Relaxed structures: C3ClN

In C3ClN at 3 GPa, every Cl atom was replaced by F, Br or I. Each began in the structure of C3ClN, and the atoms and the lattice relaxed at 3 GPa within its symmetry.

C3ClN (P21/m), at 3 GPa, relaxed in HSE06+D3 (VASP):
{"group": "P2_1/m", "cell": {"a": 4.736, "b": 5.633, "c": 5.786, "beta": 99.58}, "sites": [["C", "2e", 0.0381, 0.25, 0.2246], ["C", "2e", 0.114, 0.75, 0.6278], ["C", "2e", 0.284, 0.75, 0.4619], ["Cl", "2e", 0.2398, 0.25, 0.0307], ["N", "2e", 0.43, 0.75, 0.3199]]}

C3FN (P21/m), at 3 GPa, relaxed in HSE06+D3 (VASP):
{"group": "P2_1/m", "cell": {"a": 4.275, "b": 5.36, "c": 5.753, "beta": 99.83}, "sites": [["C", "2e", 0.0024, 0.75, 0.7937], ["C", "2e", 0.1508, 0.75, 0.6357], ["C", "2e", 0.3007, 0.75, 0.4463], ["F", "2e", 0.1625, 0.25, 0.045], ["N", "2e", 0.4264, 0.75, 0.2831]]}

C3FN (P21/m), at 3 GPa, relaxed in rev-vdW-DF2 (VASP):
{"group": "P2_1/m", "cell": {"a": 4.278, "b": 5.223, "c": 5.652, "beta": 101.68}, "sites": [["C", "2e", 0.0013, 0.75, 0.7954], ["C", "2e", 0.1529, 0.75, 0.6369], ["C", "2e", 0.3016, 0.75, 0.4472], ["F", "2e", 0.1697, 0.25, 0.045], ["N", "2e", 0.4286, 0.75, 0.2819]]}

C3FN (P21/m), at 3 GPa, relaxed in r2SCAN+D3(BJ) (VASP):
{"group": "P2_1/m", "cell": {"a": 4.266, "b": 5.205, "c": 5.63, "beta": 101.54}, "sites": [["C", "2e", 0.0019, 0.75, 0.7954], ["C", "2e", 0.1538, 0.75, 0.6376], ["C", "2e", 0.3012, 0.75, 0.4473], ["F", "2e", 0.1671, 0.25, 0.0444], ["N", "2e", 0.4266, 0.75, 0.2813]]}

C3BrN (P21/m), at 3 GPa, relaxed in HSE06+D3 (VASP):
{"group": "P2_1/m", "cell": {"a": 4.885, "b": 5.767, "c": 5.849, "beta": 99.05}, "sites": [["Br", "2e", 0.2567, 0.25, 0.0196], ["C", "2e", 0.0435, 0.25, 0.235], ["C", "2e", 0.1064, 0.75, 0.6195], ["C", "2e", 0.2803, 0.75, 0.4612], ["N", "2e", 0.4304, 0.75, 0.3263]]}

C3BrN (P21/m), at 3 GPa, relaxed in rev-vdW-DF2 (VASP):
{"group": "P2_1/m", "cell": {"a": 4.833, "b": 5.615, "c": 5.787, "beta": 100.49}, "sites": [["Br", "2e", 0.259, 0.25, 0.0176], ["C", "2e", 0.0449, 0.25, 0.2358], ["C", "2e", 0.1066, 0.75, 0.6167], ["C", "2e", 0.2813, 0.75, 0.4595], ["N", "2e", 0.4345, 0.75, 0.324]]}

C3BrN (P21/m), at 3 GPa, relaxed in r2SCAN+D3(BJ) (VASP):
{"group": "P2_1/m", "cell": {"a": 4.824, "b": 5.617, "c": 5.812, "beta": 100.27}, "sites": [["Br", "2e", 0.2573, 0.25, 0.021], ["C", "2e", 0.0446, 0.25, 0.2366], ["C", "2e", 0.1064, 0.75, 0.6172], ["C", "2e", 0.2803, 0.75, 0.4607], ["N", "2e", 0.4323, 0.75, 0.3255]]}

C3IN (P21/m), at 3 GPa, relaxed in HSE06+D3 (VASP):
{"group": "P2_1/m", "cell": {"a": 5.132, "b": 6.012, "c": 5.917, "beta": 98.76}, "sites": [["C", "2e", 0.0383, 0.25, 0.2538], ["C", "2e", 0.109, 0.75, 0.6045], ["C", "2e", 0.2847, 0.75, 0.4562], ["I", "2e", 0.2619, 0.25, 0.013], ["N", "2e", 0.4372, 0.75, 0.3305]]}

C3IN (P21/m), at 3 GPa, relaxed in rev-vdW-DF2 (VASP):
{"group": "P2_1/m", "cell": {"a": 5.09, "b": 5.882, "c": 5.831, "beta": 100.29}, "sites": [["C", "2e", 0.0411, 0.25, 0.2554], ["C", "2e", 0.1082, 0.75, 0.6011], ["C", "2e", 0.2857, 0.75, 0.4551], ["I", "2e", 0.2643, 0.25, 0.0099], ["N", "2e", 0.4421, 0.75, 0.3297]]}

C3IN (P21/m), at 3 GPa, relaxed in r2SCAN+D3(BJ) (VASP):
{"group": "P2_1/m", "cell": {"a": 5.11, "b": 5.906, "c": 5.837, "beta": 100.15}, "sites": [["C", "2e", 0.0432, 0.25, 0.2557], ["C", "2e", 0.105, 0.75, 0.602], ["C", "2e", 0.2814, 0.75, 0.4568], ["I", "2e", 0.2645, 0.25, 0.0136], ["N", "2e", 0.4368, 0.75, 0.3322]]}
